Relaxed structures from a DFT study of a free-standing 0.7 nm thick (110) film of Ta (Im-3m); 3 atomic layers, with 6.5 N atoms/nm² adsorbed in an ordered layer on the top face

They can include metastable forms, forms that only their symmetry keeps from distorting, and reference structures, such as a clean host or a free molecule. Many lattices were held, and may come from another functional.

A film (1 N and 6 Ta atoms), relaxed in PBEsol:
7
Lattice="1.9103 2.7016 0 -3.8206 2.7016 0 0 0 19.7" pbc="T T F"
Ta -1.917 5.371 7.579
Ta -0.984 2.685 7.703
Ta 0.916 1.34 9.714
Ta -0.053 4.051 9.963
Ta 1.8 2.742 12.045
Ta -1.066 2.741 12.272
N 0.541 1.606 13.052

A film (1 N and 6 Ta atoms), relaxed in r2SCAN:
7
Lattice="1.9103 2.7016 0 -3.8206 2.7016 0 0 0 19.7" pbc="T T F"
Ta -0.771 2.582 7.641
Ta -3.607 2.562 7.769
Ta -1.69 1.206 9.802
Ta -2.632 3.898 10.065
Ta -0.676 2.515 12.17
Ta -3.541 2.515 12.413
N -1.375 0.983 13.184
